Relaxed surfaces of LiAlNi3O5 (Cm)

Miller indices refer to the conventional cell with roughly a = 9.2 Å, b = 4.1 Å, c = 6.5 Å, beta = 135.0°. A slab's termination, or an adsorbate's site, needn't be the most stable one. Unless it was free, the lattice is the bulk crystal's, which may come from another functional.

A (010) slab (12 Al, 12 Li, 36 Ni and 60 O atoms), relaxed in r2SCAN:
120
Lattice="6.4392 0 0 0.0192 13.0753 0 0 0 24.2831" pbc="T T F"
Ni 2.554 1.333 7.049
O 0.733 2.165 7.012
Ni 5.148 2.607 7.034
O 3.098 3.325 6.985
O 5.91 4.466 7.022
Ni 3.896 5.209 7.041
O 1.932 5.709 7.019
Li 6.446 6.505 7.023
Ni 2.564 7.871 7.049
O 0.743 8.702 7.012
Ni 5.157 9.144 7.034
O 3.107 9.863 6.985
O 5.919 11.004 7.022
Ni 3.905 11.746 7.041
O 1.941 12.247 7.019
Li 6.455 13.042 7.023
O 4.452 0.677 7.14
O 4.462 7.215 7.14
Al 1.316 3.942 7.202
Al 1.326 10.48 7.202
Al 4.545 0.659 9.038
Al 4.555 7.197 9.038
O 6.331 0.049 9.082
O 2.681 1.234 9.089
Ni 0.672 1.93 9.066
O 5.137 2.478 9.073
Li 3.266 3.261 9.09
O 1.286 3.929 9.111
Ni 5.792 4.599 9.074
O 3.936 5.386 9.076
Ni 1.909 5.902 9.066
O 6.34 6.587 9.082
O 2.691 7.772 9.089
Ni 0.682 8.468 9.066
O 5.147 9.015 9.073
Li 3.275 9.799 9.09
O 1.295 10.467 9.111
Ni 5.802 11.136 9.074
O 3.946 11.924 9.076
Ni 1.919 12.44 9.066
O 4.486 0.663 11.118
Ni 2.579 1.331 11.123
O 0.721 2.129 11.121
Ni 5.126 2.619 11.116
O 3.117 3.323 11.126
Al 1.337 3.929 11.134
O 5.922 4.488 11.123
Ni 3.904 5.208 11.117
O 1.925 5.735 11.12
Li 0.032 6.534 11.111
O 4.496 7.201 11.118
Ni 2.588 7.869 11.123
O 0.73 8.667 11.121
Ni 5.136 9.157 11.116
O 3.127 9.86 11.126
Al 1.346 10.467 11.134
O 5.931 11.026 11.123
Ni 3.913 11.746 11.117
O 1.935 12.273 11.12
Li 0.041 13.072 11.111
Al 4.554 0.66 13.147
Al 4.563 7.198 13.147
O 6.334 0.054 13.155
O 2.7 1.219 13.166
Ni 0.682 1.939 13.164
O 5.143 2.467 13.156
Li 3.249 3.264 13.17
O 1.273 3.932 13.163
Ni 5.806 4.601 13.165
O 3.948 5.398 13.158
Ni 1.914 5.888 13.161
O 6.344 6.592 13.155
O 2.71 7.757 13.166
Ni 0.692 8.477 13.164
O 5.152 9.004 13.156
Li 3.259 9.802 13.17
O 1.283 10.469 13.163
Ni 5.815 11.138 13.165
O 3.958 11.936 13.158
Ni 1.924 12.425 13.161
O 4.51 0.66 15.17
Ni 2.578 1.33 15.217
O 0.72 2.118 15.203
Ni 5.134 2.634 15.209
O 3.125 3.318 15.198
Al 1.34 3.927 15.243
O 5.913 4.502 15.204
Ni 3.905 5.199 15.214
O 1.929 5.745 15.201
Li 0.061 6.53 15.19
O 4.519 7.198 15.17
Ni 2.587 7.868 15.217
O 0.729 8.656 15.203
Ni 5.143 9.171 15.209
O 3.135 9.856 15.198
Al 1.349 10.465 15.243
O 5.923 11.04 15.204
Ni 3.915 11.737 15.214
O 1.938 12.283 15.201
Li 0.07 13.067 15.19
Al 4.55 0.675 17.079
O 1.257 3.946 17.141
Al 4.559 7.213 17.079
O 1.266 10.483 17.141
Ni 0.694 1.938 17.241
Ni 5.802 4.605 17.24
Ni 1.956 5.875 17.24
Ni 0.703 8.475 17.241
Ni 5.811 11.142 17.24
Ni 1.966 12.413 17.24
O 6.33 0.058 17.298
O 2.702 1.199 17.265
O 5.165 2.439 17.258
Li 3.24 3.239 17.257
O 3.976 5.435 17.267
O 6.34 6.595 17.298
O 2.711 7.737 17.265
O 5.175 8.977 17.258
Li 3.25 9.777 17.257
O 3.986 11.973 17.267

A (40-3) slab (12 Al, 12 Li, 36 Ni and 60 O atoms), relaxed in r2SCAN with the first 40 atoms held:
120
Lattice="8.1733 0 0 -2.0477 10.326 0 0 0 24.5187" pbc="T T F"
O 2.052 4.182 11.107
O 6.139 4.182 11.107
O 2.054 0.068 11.211
O 6.141 0.068 11.211
O 0.009 1.951 11.248
O 4.096 1.951 11.248
Ni 2.054 6.241 11.226
Ni 6.141 6.241 11.226
Ni 0.005 8.334 11.198
Ni 4.092 8.334 11.198
Al 0.011 0.05 11.268
Al 4.097 0.05 11.268
Ni 2.053 2.146 11.268
Ni 6.14 2.146 11.268
Li 0.009 4.193 11.252
Li 4.096 4.193 11.252
O 2.048 8.478 11.259
O 6.135 8.478 11.259
O 0.012 6.309 11.373
O 4.099 6.309 11.373
O 0.013 0.067 13.145
O 4.1 0.067 13.145
Ni 2.053 4.22 13.237
Ni 6.14 4.22 13.237
O 2.054 6.28 13.249
O 6.141 6.28 13.249
Li 2.057 0.079 13.29
Li 6.143 0.079 13.29
Ni 0.016 2.126 13.264
Ni 4.102 2.126 13.264
O 0.009 4.364 13.298
O 4.096 4.364 13.298
Al 0.011 6.262 13.306
Al 4.097 6.262 13.306
O 0.009 8.163 13.286
O 4.096 8.163 13.286
Ni 2.053 8.357 13.306
Ni 6.14 8.357 13.306
O 2.06 2.195 13.412
O 6.147 2.195 13.412
O 0.003 2.045 7.112
O 4.089 2.045 7.112
Li 2.046 2.072 7.105
Li 6.132 2.072 7.105
Ni 0 4.02 7.137
Ni 4.087 4.02 7.137
O -0.001 6.469 7.113
O 4.086 6.469 7.113
O 2.033 8.298 7.13
O 6.12 8.298 7.13
O -0.002 10.11 7.117
O 4.084 10.11 7.117
Ni 0.001 0.042 7.17
Ni 4.088 0.042 7.17
Ni 2.043 6.265 7.179
Ni 6.129 6.265 7.179
O 2.047 4.241 7.302
O 6.133 4.241 7.302
Al 0.019 8.299 7.346
Al 4.105 8.299 7.346
Ni 0.005 2.115 9.137
Ni 4.092 2.115 9.137
O 0.006 4.199 9.144
O 4.093 4.199 9.144
O 0.004 8.289 9.15
O 4.09 8.289 9.15
Ni 2.055 0.057 9.17
Ni 6.142 0.057 9.17
O 2.048 2.257 9.23
O 6.134 2.257 9.23
Al 2.048 4.152 9.206
Al 6.134 4.152 9.206
O 2.05 6.072 9.217
O 6.136 6.072 9.217
Ni 0.005 6.245 9.217
Ni 4.092 6.245 9.217
Li 2.051 8.329 9.238
Li 6.138 8.329 9.238
O 0.015 0.082 9.318
O 4.101 0.082 9.318
O 0.014 6.296 15.193
O 4.1 6.296 15.193
Ni 0.015 0.116 15.3
Ni 4.102 0.116 15.3
O 0.015 2.152 15.289
O 4.102 2.152 15.289
O 2.055 4.066 15.344
O 6.142 4.066 15.344
Li 2.057 6.224 15.336
Li 6.144 6.224 15.336
Ni 0.017 8.344 15.283
Ni 4.104 8.344 15.283
O 2.056 0.234 15.354
O 6.143 0.234 15.354
Al 2.058 2.157 15.362
Al 6.145 2.157 15.362
Ni 0.012 4.243 15.363
Ni 4.099 4.243 15.363
O 2.061 8.403 15.376
O 6.148 8.403 15.376
O 2.062 2.162 17.215
O 6.149 2.162 17.215
Al 2.061 8.339 17.205
Al 6.148 8.339 17.205
Ni 0.018 6.313 17.301
Ni 4.105 6.313 17.301
O 0.017 8.368 17.337
O 4.104 8.368 17.337
Ni 2.067 0.136 17.386
Ni 6.154 0.136 17.386
Li 0.02 2.266 17.392
Li 4.106 2.266 17.392
Ni 2.064 4.2 17.38
Ni 6.151 4.2 17.38
O 0.021 4.339 17.401
O 4.108 4.339 17.401
O 2.062 6.542 17.463
O 6.149 6.542 17.463
O 2.06 10.147 17.453
O 6.147 10.147 17.453

A (201) slab (10 Al, 10 Li, 30 Ni and 50 O atoms), relaxed in r2SCAN with the first 20 atoms held:
100
Lattice="8.1733 0 0 -2.0569 10.1924 0 0 0 22.6518" pbc="T T F"
O -0.018 10.122 11.16
O 4.069 10.122 11.16
Ni 2.035 2.016 11.348
Ni 6.122 2.016 11.348
Li -0.009 4 11.337
Li 4.077 4 11.337
O 2.034 4.146 11.327
O 6.121 4.146 11.327
Al 2.031 6.023 11.325
Al 6.118 6.023 11.325
O -0.012 6.08 11.343
O 4.075 6.08 11.343
Ni -0.011 8.104 11.32
Ni 4.075 8.104 11.32
O 2.033 7.956 11.387
O 6.12 7.956 11.387
Ni 2.026 10.1 11.355
Ni 6.113 10.1 11.355
O -0.009 1.953 11.492
O 4.078 1.953 11.492
O 2.032 8.118 7.1
O 6.118 8.118 7.1
Ni -0.002 0.007 7.222
Ni 4.085 0.007 7.222
Li 2.04 2.009 7.184
Li 6.127 2.009 7.184
O -0.004 2.181 7.173
O 4.082 2.181 7.173
O 2.036 4.106 7.235
O 6.123 4.106 7.235
O -0.007 5.876 7.181
O 4.08 5.876 7.181
Ni -0.008 8.115 7.235
Ni 4.079 8.115 7.235
Ni 2.042 6.113 7.261
Ni 6.128 6.113 7.261
Al -0.005 3.987 7.356
Al 4.082 3.987 7.356
O -0.017 10.128 7.379
O 4.07 10.128 7.379
Ni -0.003 1.996 9.249
Ni 4.084 1.996 9.249
O -0.01 4.035 9.188
O 4.077 4.035 9.188
Li 2.03 8.107 9.22
Li 6.116 8.107 9.22
O 2.042 1.856 9.33
O 6.129 1.856 9.33
Ni 2.034 3.996 9.311
Ni 6.121 3.996 9.311
Ni -0.014 6.126 9.285
Ni 4.073 6.126 9.285
O -0.014 8.225 9.26
O 4.073 8.225 9.26
Al -0.016 10.117 9.254
Al 4.07 10.117 9.254
O 2.027 10.173 9.268
O 6.114 10.173 9.268
O 2.027 6.052 9.407
O 6.114 6.052 9.407
O 2.03 6.033 13.212
O 6.116 6.033 13.212
O -0.005 0.06 13.387
O 4.082 0.06 13.387
Al -0.007 1.935 13.407
Al 4.079 1.935 13.407
O 2.036 1.964 13.415
O 6.123 1.964 13.415
Ni 2.038 4.012 13.426
Ni 6.125 4.012 13.426
Ni -0.013 5.999 13.433
Ni 4.073 5.999 13.433
Ni 2.025 8.107 13.403
Ni 6.112 8.107 13.403
Li -0.018 10.107 13.411
Li 4.068 10.107 13.411
O -0.004 3.858 13.474
O 4.083 3.858 13.474
O -0.019 8.062 13.47
O 4.068 8.062 13.47
O -0.011 1.922 15.317
O 4.076 1.922 15.317
Al -0.017 8.028 15.318
Al 4.069 8.028 15.318
O 2.026 8.094 15.443
O 6.113 8.094 15.443
Ni 2.027 10.068 15.429
Ni 6.114 10.068 15.429
Ni 2.034 1.915 15.462
Ni 6.121 1.915 15.462
O 2.03 3.918 15.504
O 6.117 3.918 15.504
Ni -0.013 4.08 15.491
Ni 4.074 4.08 15.491
Li 2.028 6.017 15.539
Li 6.115 6.017 15.539
O -0.015 6.206 15.49
O 4.071 6.206 15.49
O -0.017 9.871 15.601
O 4.069 9.871 15.601
